Relaxed structures from a DFT study of the gas-phase silylation InF3 + Si2H6 → In(SiH3)F2 + SiH3F

They can include metastable forms and fragments. Learned potentials proposed many of the starting structures.

A free molecule (2 F, 3 H, 1 In and 1 Si atoms, singlet), relaxed in ωB97X-D3(BJ):
7
pbc="F F F"
In -1.063 -0.003 -0.75
F -2.631 -1.138 -0.546
F -1.432 1.137 -2.284
Si 0.996 -0.001 0.688
H 1.333 -1.402 1.036
H 2.106 0.633 -0.06
H 0.692 0.774 1.916

The products' complex (3 F, 6 H, 1 In and 2 Si atoms, singlet), relaxed in ωB97X-D3(BJ):
12
pbc="F F F"
In -0.499 0.927 -0.176
F 0.863 -0.93 -0.621
F -1.767 -0.592 -0.157
F -0.441 1.45 -2.055
Si 0.108 -2.262 -1.263
H -0.533 -3.006 -0.166
H -0.784 -1.824 -2.346
H 1.253 -3.035 -1.804
Si 0.333 2.145 1.852
H 0.771 1.146 2.857
H -0.774 2.964 2.404
H 1.47 3.018 1.474

The reactants' complex (3 F, 6 H, 1 In and 2 Si atoms, singlet), relaxed in ωB97X-D3(BJ):
12
pbc="F F F"
In -0.52 1.873 -0.744
F 1.178 2.125 -1.633
F -2.127 2.675 -1.456
F -0.495 1.444 1.164
Si -0.732 -1.173 -0.188
H -0.776 -2.349 -1.093
H -0.882 -0.056 -1.239
H -1.973 -1.085 0.61
Si 1.27 -0.889 0.98
H 0.984 -0.733 2.423
H 1.985 0.281 0.418
H 2.088 -2.111 0.759
